Relaxed surfaces of Sc4As3Se (Cmmm)

Miller indices refer to the conventional cell with roughly a = 7.8 Å, b = 11.0 Å, c = 3.9 Å. A slab's termination, or an adsorbate's site, needn't be the most stable one. Unless it was free, the lattice is the bulk crystal's, which may come from another functional.

A (201) slab (12 As, 16 Sc and 4 Se atoms), relaxed in r2SCAN:
32
Lattice="7.7345 0 0 0.0092 7.7345 0 0 0 23.1942" pbc="T T F"
Se 0.964 0.963 7.404
As 4.842 0.962 7.378
As 0.968 4.841 7.378
As 4.845 4.839 7.379
Sc 2.939 2.936 7.645
Sc 6.737 6.729 7.63
Sc 6.741 2.934 7.657
Sc 2.942 6.738 7.657
Sc 1.003 1.002 10.239
Sc 4.811 0.998 10.198
Sc 1.004 4.809 10.198
Sc 4.811 4.805 10.169
As 2.907 2.904 10.258
As 6.775 2.904 10.269
As 2.912 6.771 10.269
Se 6.779 6.771 10.263
As 0.974 0.973 12.937
As 4.841 0.973 12.925
As 0.979 4.84 12.925
Se 4.846 4.84 12.931
Sc 2.878 2.875 12.955
Sc 6.805 2.878 12.996
Sc 2.887 6.802 12.996
Sc 6.814 6.806 13.025
Sc 0.942 0.941 15.549
Sc 4.875 0.943 15.537
Sc 0.949 4.874 15.537
Sc 4.889 4.883 15.564
Se 2.918 2.914 15.791
As 6.774 2.914 15.816
As 2.923 6.77 15.816
As 6.781 6.772 15.815

A (201) slab with Se2 beyond the crystal's formula (24 As, 32 Sc and 10 Se atoms), relaxed in r2SCAN:
66
Lattice="7.7345 0 0 -0.0184 15.4689 0 0 0 28.5808" pbc="T T F"
Se 1.685 0.961 8.284
As 2.928 4.818 10.05
As 6.824 4.848 10.061
As 2.935 8.702 10.055
Se 6.782 8.7 10.1
As 6.807 12.529 10.056
As 2.914 12.56 10.064
As 3.131 0.958 10.179
Se 6.678 0.968 10.241
Sc 1.013 2.866 10.228
Sc 0.995 14.516 10.212
Sc 1.04 6.742 10.314
Sc 4.825 6.735 10.334
Sc 1.025 10.645 10.344
Sc 4.809 10.664 10.317
Sc 4.9 3.042 10.359
Sc 4.886 14.358 10.386
Sc 2.871 4.856 12.842
As 0.968 2.892 12.919
Sc 6.814 4.852 12.911
As 0.977 6.761 12.928
As 4.849 6.759 12.938
Sc 2.882 8.666 12.881
Sc 6.812 8.661 12.946
Sc 2.858 12.589 12.857
Sc 6.797 12.585 12.899
As 0.951 14.489 12.907
Sc 2.83 0.93 12.952
Sc 6.794 0.925 12.956
Se 4.826 2.9 12.984
As 0.97 10.626 12.958
Se 4.84 10.624 12.956
As 4.806 14.488 12.985
As 2.896 0.956 15.643
Se 2.918 4.815 15.597
Sc 0.951 6.79 15.625
Sc 4.915 6.785 15.628
As 2.92 8.696 15.596
Se 2.886 12.56 15.625
As 6.756 12.558 15.623
Sc 0.915 14.523 15.634
As 6.767 0.955 15.653
Sc 0.931 2.863 15.67
Sc 4.873 2.859 15.739
As 6.777 4.823 15.662
As 6.775 8.695 15.674
Sc 0.929 10.599 15.682
Sc 4.869 10.595 15.724
Sc 4.844 14.518 15.7
Sc 2.919 0.98 18.246
Sc 2.844 4.673 18.222
Sc 2.84 8.826 18.195
Sc 6.701 12.539 18.237
Sc 6.705 0.973 18.267
Se 1.067 6.747 18.339
Sc 2.917 12.52 18.264
Sc 6.732 4.85 18.353
As 4.613 6.757 18.402
Sc 6.731 8.668 18.369
As 0.921 2.867 18.52
As 4.816 2.897 18.531
As 4.812 10.624 18.516
As 0.92 10.655 18.525
Se 0.944 14.484 18.481
As 4.791 14.482 18.526
Se 6.06 6.754 20.297

A (201) slab with Sc2Se2 beyond the crystal's formula (24 As, 34 Sc and 10 Se atoms), relaxed in r2SCAN:
68
Lattice="10.9317 0 0 0 10.9447 0 0 0 28.5808" pbc="T T F"
Se 0.217 9.814 7.429
Sc 9.53 8.196 8.04
As 2.71 4.111 10.049
As 10.857 6.863 9.971
As 8.207 9.484 9.969
As 5.481 1.341 10.067
Se 0.01 1.45 10.15
As 8.19 4.054 10.073
Se 5.433 6.819 10.101
As 2.838 9.581 10.107
Sc 0.185 9.692 10.178
Sc 8.159 1.359 10.333
Sc 5.444 4.025 10.348
Sc 10.921 4.147 10.341
Sc 2.692 6.838 10.332
Sc 5.467 9.617 10.335
Sc 2.8 1.381 10.366
Sc 8.116 6.694 10.481
Sc 10.917 6.897 12.832
As 8.201 1.334 12.947
Sc 5.47 1.394 12.86
Sc 2.765 4.103 12.861
Sc 8.157 4.064 12.927
As 2.716 6.841 12.938
Sc 5.446 6.775 12.948
Sc 8.261 9.547 12.881
As 0.008 9.573 12.891
Sc 2.701 9.585 12.903
Sc 0.007 1.314 12.961
As 2.737 1.37 12.977
As 5.462 4.084 12.952
Se 10.925 4.105 12.972
As 8.192 6.813 13.03
Se 5.484 9.558 12.963
Se 5.447 1.359 15.618
As 2.739 4.104 15.551
Sc 5.486 4.143 15.633
As 8.216 4.076 15.643
Se 0.007 6.812 15.609
As 5.469 6.833 15.629
As 8.195 9.548 15.604
As 2.731 9.584 15.634
Sc 10.924 9.604 15.62
Sc 8.231 1.332 15.677
As 10.924 1.344 15.69
Sc 2.671 1.37 15.7
Sc 0.015 4.02 15.748
Sc 8.166 6.815 15.72
Sc 2.774 6.854 15.654
Sc 5.462 9.523 15.721
Sc 2.816 4.224 18.1
Sc 5.465 1.3 18.245
Sc 8.239 4.079 18.249
Sc 0.011 6.77 18.24
Sc 5.488 6.893 18.233
Sc 8.132 9.536 18.215
Sc 2.772 9.559 18.248
Sc 10.747 1.225 18.403
Se 10.922 9.467 18.431
As 8.094 1.337 18.474
Se 5.499 4.099 18.48
As 8.222 6.806 18.532
As 2.742 6.863 18.508
As 5.45 9.576 18.514
As 2.724 1.434 18.612
As 0.074 4.055 18.61
Sc 1.401 2.721 20.541
Se 10.715 1.103 21.152
